Relaxed crystal structures

La3CdO (Pm-3m), relaxed in r2SCAN:
{"group": "Pm-3m", "cell": {"a": 5.082}, "sites": [["La", "3c", 0, 0.5, 0.5], ["Cd", "1a", 0, 0, 0], ["O", "1b", 0.5, 0.5, 0.5]]}
